Relaxed point defects in TiNiPd2 (Cmcm)

Each is one defect in a periodic cell, named by the atoms that it adds and removes. Nearby atoms may have rearranged, and its site needn't be the most stable one. Unless it was free, the lattice is the bulk crystal's, which may come from another functional.

One Ni vacancy (Ni11Pd24Ti12), relaxed in r2SCAN:
47
Lattice="0 9.2689 0 8.0948 -4.6344 0 -2.6983 4.6344 -8.7556" pbc="T T T"
Ti 2.696 4.634 -8.755
Ni 2.679 9.268 -8.754
Pd 4.048 2.323 -8.749
Pd -1.351 6.959 -8.75
Pd 4.025 0.719 -6.566
Ti -0.005 3.122 -6.566
Ni 2.703 3.051 -6.57
Ti 5.396 3.13 -6.576
Pd 4.075 5.331 -6.586
Pd -1.327 5.355 -6.567
Pd 1.328 5.358 -6.566
Ni -0.007 7.686 -6.572
Ni 5.398 7.663 -6.586
Ti 2.705 7.754 -6.567
Pd -1.378 9.968 -6.589
Pd 1.37 9.993 -6.566
Ni 2.698 0 -4.378
Ti 5.4 0.002 -4.368
Pd -1.349 2.317 -4.378
Pd 1.345 2.319 -4.372
Pd 4.047 2.316 -4.38
Ni -0.001 4.639 -4.375
Ti 2.698 4.634 -4.378
Ni 5.397 4.629 -4.38
Pd -1.349 6.952 -4.378
Pd 1.349 6.953 -4.376
Pd 4.052 6.95 -4.384
Ti -0.004 9.267 -4.387
Pd 4.026 -0.724 -2.189
Pd 6.774 -0.699 -2.167
Ti 2.692 1.515 -2.189
Ni -0.002 1.606 -2.17
Ni 5.403 1.583 -2.184
Pd 1.321 3.938 -2.169
Pd 4.069 3.911 -2.19
Pd 6.723 3.914 -2.189
Ti 0.001 6.139 -2.18
Ti 5.401 6.147 -2.19
Ni 2.693 6.218 -2.186
Pd 1.371 8.55 -2.189
Pd 4.047 -2.317 0
Ti 0 0 0
Ni 2.717 0 -0.001
Pd 4.047 2.317 0
Pd 6.748 2.31 -0.006
Ti 2.701 4.635 -0.001
Pd 1.348 6.946 -0.007
